Relaxed surfaces of Sr3Mo4Cu2O16 (P-1)

Miller indices refer to the conventional cell with roughly a = 5.4 Å, b = 5.5 Å, c = 24.3 Å, alpha = 92.6°, beta = 93.7°, gamma = 90.1°. A slab's termination, or an adsorbate's site, needn't be the most stable one. Unless it was free, the lattice is the bulk crystal's, which may come from another functional.

A (001) slab (8 Cu, 16 Mo, 64 O and 12 Sr atoms), relaxed in r2SCAN+U:
100
Lattice="5.3422 5.4643 0 -5.3606 5.4643 0 0 0 39.2135" pbc="T T F"
O -3.075 3.574 6.504
O 2.277 3.575 6.504
Cu -2.322 7.415 6.772
Cu 3.03 7.415 6.772
O -1.488 5.896 7.277
O 3.864 5.896 7.277
Mo -2.606 4.562 7.916
Mo 2.745 4.562 7.916
Cu -0.146 1.249 8.554
Cu -0.155 6.712 8.555
O -4.105 5.095 8.702
O 1.246 5.095 8.702
O -1.676 3.542 8.996
O -1.685 9.006 8.996
O 1.054 2.195 9.796
O 1.045 7.659 9.796
O -1.708 6.198 9.968
O 3.643 6.198 9.968
Sr -0.225 4.239 10.86
Mo -3.01 7.008 10.861
Mo 2.342 7.007 10.861
Sr -0.235 9.704 10.86
O -2.281 2.862 11.806
O -2.291 8.326 11.806
O -3.762 5.75 11.866
O 1.59 5.75 11.866
O 0.433 2.814 12.871
O -1.059 5.706 12.887
O 4.292 5.706 12.887
O 0.424 8.278 12.871
Mo -0.297 1.523 13.852
Sr -2.977 4.266 13.859
Sr 2.375 4.265 13.859
Mo -0.307 6.987 13.852
O -1.571 2.276 14.829
O -4.384 6.244 14.837
O 0.967 6.244 14.837
O -1.581 7.74 14.829
O 0.969 3.51 15.88
O -1.571 5.01 15.883
O 3.78 5.01 15.883
O 0.96 8.974 15.88
Mo -0.3 4.26 16.866
Sr -2.98 6.993 16.855
Sr 2.371 6.994 16.855
Mo -0.309 9.725 16.866
O -1.048 2.976 17.837
O -4.902 5.544 17.838
O 0.449 5.544 17.838
O -1.057 8.44 17.837
O 1.627 2.978 18.869
O -2.227 5.545 18.871
O 3.124 5.545 18.871
O 1.618 8.442 18.869
Mo -2.975 4.261 19.842
Mo 2.376 4.261 19.842
Sr -0.294 1.528 19.853
Sr -0.303 6.992 19.853
O -1.703 3.511 20.824
O -4.244 5.011 20.827
O 1.107 5.011 20.827
O -1.712 8.975 20.824
O 1.109 2.278 21.87
O -1.703 6.246 21.878
O 3.648 6.246 21.879
O 1.1 7.742 21.87
Sr -0.298 4.256 22.848
Sr -0.307 9.72 22.848
Mo -2.977 6.998 22.855
Mo 2.374 6.999 22.856
O -2.216 2.816 23.821
O -3.708 5.707 23.836
O 1.643 5.708 23.836
O -2.225 8.28 23.82
O 0.487 2.771 24.842
O 0.477 8.236 24.842
O -0.993 5.659 24.901
O 4.358 5.66 24.901
Mo -0.265 1.514 25.846
Sr -3.049 4.282 25.848
Sr 2.302 4.282 25.847
Mo -0.274 6.978 25.846
O -1.567 2.323 26.739
O -1.577 7.786 26.739
O -4.329 6.327 26.912
O 1.022 6.327 26.911
O -1.598 4.98 27.711
O 3.754 4.98 27.711
O 0.831 3.427 28.005
O 0.822 8.891 28.006
Cu -3.127 7.273 28.152
Cu 2.223 7.275 28.153
Mo -0.667 3.961 28.791
Mo -0.676 9.425 28.792
O -1.785 2.627 29.43
O -1.796 8.092 29.43
Cu -0.952 1.108 29.935
Cu -0.961 6.573 29.935
O -0.198 4.95 30.203
O -0.209 10.413 30.204

A (001) slab (8 Cu, 16 Mo, 64 O and 12 Sr atoms), relaxed in r2SCAN+U with the first 30 atoms held:
100
Lattice="5.3422 5.4643 0 -5.3606 5.4643 0 0 0 39.2135" pbc="T T F"
O -3.075 3.574 6.504
O 2.277 3.575 6.504
Cu -2.322 7.415 6.772
Cu 3.03 7.415 6.772
O -1.488 5.896 7.277
O 3.864 5.896 7.277
Mo -2.606 4.562 7.916
Mo 2.745 4.562 7.916
Cu -0.146 1.249 8.554
Cu -0.155 6.712 8.555
O -4.105 5.095 8.702
O 1.246 5.095 8.702
O -1.676 3.542 8.996
O -1.685 9.006 8.996
O 1.054 2.195 9.796
O 1.045 7.659 9.796
O -1.708 6.198 9.968
O 3.643 6.198 9.968
Sr -0.225 4.239 10.86
Mo -3.01 7.008 10.861
Mo 2.342 7.007 10.861
Sr -0.235 9.704 10.86
O -2.281 2.862 11.806
O -2.291 8.326 11.806
O -3.762 5.75 11.866
O 1.59 5.75 11.866
O 0.433 2.814 12.871
O -1.059 5.706 12.887
O 4.292 5.706 12.887
O 0.424 8.278 12.871
Mo -0.297 1.523 13.852
Sr -2.977 4.266 13.859
Sr 2.375 4.266 13.859
Mo -0.307 6.987 13.852
O -1.571 2.276 14.829
O -4.384 6.244 14.837
O 0.967 6.244 14.837
O -1.581 7.74 14.829
O 0.97 3.511 15.88
O -1.571 5.011 15.883
O 3.779 5.01 15.883
O 0.96 8.974 15.88
Mo -0.3 4.26 16.866
Sr -2.981 6.994 16.855
Sr 2.371 6.993 16.855
Mo -0.309 9.725 16.866
O -1.045 2.974 17.835
O -4.904 5.546 17.836
O 0.451 5.541 17.839
O -1.059 8.443 17.838
O 1.631 2.972 18.878
O -2.223 5.537 18.864
O 3.121 5.55 18.878
O 1.615 8.449 18.863
Mo -2.976 4.261 19.84
Mo 2.376 4.261 19.846
Sr -0.295 1.528 19.852
Sr -0.304 6.993 19.852
O -1.707 3.5 20.82
O -4.244 5.021 20.82
O 1.104 5.004 20.833
O -1.713 8.982 20.833
O -1.71 6.207 21.846
O 1.101 7.778 21.847
O 1.106 2.25 21.897
O 3.646 6.272 21.897
Sr -0.317 4.221 22.849
Sr -0.292 9.764 22.85
Mo -2.964 6.959 22.852
Mo 2.355 7.027 22.852
O 1.604 5.722 23.802
O -2.213 8.264 23.802
O -2.241 2.817 23.85
O -3.711 5.705 23.851
O -1.1 5.694 24.78
O 0.491 8.292 24.784
O 0.363 2.814 24.986
O 4.388 5.708 24.986
Sr 2.375 4.26 25.711
Mo -0.306 6.993 25.702
Mo -0.297 1.529 26.012
Sr -2.977 4.262 26.001
O 0.941 6.222 26.701
O -1.559 7.761 26.697
O -1.653 2.202 26.992
O -4.305 6.321 26.995
O 1.093 3.48 27.705
O 3.657 5.044 27.705
O -1.404 4.954 27.949
O 0.792 9.033 27.945
Cu 2.393 6.729 28.168
Cu -3.007 7.263 28.169
Mo 0.053 4.421 28.773
Mo -0.662 9.57 28.773
O -1.694 8.168 29.449
O 1.085 5.824 29.451
Cu -0.303 6.997 29.624
Cu -0.294 1.532 30.096
O -0.403 3.331 30.1
O -0.203 10.661 30.099
